Relaxed structures: F-43m AlP(110) on Fm-3m Na2O(110)

1 cell of AlP(110) on 1 of Na2O(110), with [1-10] along [1-10]; the film is strained by −0.1% and −0.1% in the plane and +0.1% along its normal. The learned potential PET-MAD placed the film on the substrate, for up to three pairs of terminations. DFT then relaxed up to 6 Å on each side of the interface, with the rest of the substrate held and the rest of the film rigid, and the same atoms of each slab alone.

The interface (10 Al, 20 Na, 10 O and 10 P atoms), relaxed in r2SCAN+rVV10:
50
Lattice="3.8615 0 0 0 5.461 0 0 0 50.4" pbc="T T F"
Na 0.003 1.464 6.785
Na 0.002 3.99 6.788
O 1.933 2.729 6.94
O 0 5.46 8.676
Na 1.932 1.36 8.762
Na 1.931 4.098 8.76
Na 0 1.367 10.671
O 1.932 2.73 10.689
Na 0 4.093 10.672
O 0 0 12.591
Na 1.931 1.365 12.591
Na 1.931 4.096 12.591
Na 0 1.365 14.522
O 1.931 2.731 14.522
Na 0 4.096 14.522
O 0 0 16.453
Na 1.931 1.365 16.453
Na 1.931 4.096 16.453
Na 0 1.365 18.383
O 1.931 2.731 18.383
Na 0 4.096 18.383
Na 1.93 1.328 20.244
O 3.861 5.439 20.335
Na 1.93 4.066 20.357
Na 3.859 1.408 22.107
O 1.929 2.656 22.17
Na 3.859 4.021 22.43
Na 1.928 1.102 23.813
O 3.858 5.331 24.339
Na 1.928 3.972 24.751
Al 3.857 0.516 26.048
P 1.926 1.79 26.278
P 3.855 4.508 27.978
Al 1.924 3.149 28.152
Al 3.854 0.392 29.961
P 1.923 1.757 30.037
Al 1.923 3.142 31.932
P 3.855 4.508 31.933
Al 3.853 0.411 33.867
P 1.924 1.778 33.867
Al 1.923 3.142 35.801
P 3.855 4.508 35.801
Al 3.853 0.411 37.735
P 1.924 1.778 37.736
Al 1.926 3.16 39.642
P 3.857 4.534 39.683
P 1.929 1.78 41.58
Al 3.86 0.415 41.675
Al 1.924 3.553 43.088
P 3.857 4.656 43.698

The strained slab of F-43m AlP(110) alone (10 Al and 10 P atoms), relaxed in r2SCAN+rVV10:
20
Lattice="3.8615 0 0 0 5.461 0 0 0 32" pbc="T T F"
P 1.918 1.884 7.115
Al 3.848 0.77 7.725
Al 1.918 3.095 9.143
P 3.849 4.465 9.242
P 1.918 1.766 11.143
Al 3.848 0.386 11.185
Al 1.916 3.104 13.1
P 3.848 4.47 13.1
Al 3.847 0.373 15.034
P 1.918 1.74 15.034
Al 1.916 3.104 16.968
P 3.848 4.47 16.968
Al 3.847 0.373 18.902
P 1.918 1.74 18.903
Al 1.92 3.123 20.809
P 3.85 4.496 20.851
P 1.922 1.743 22.747
Al 3.853 0.377 22.843
Al 1.918 3.515 24.255
P 3.85 4.618 24.865
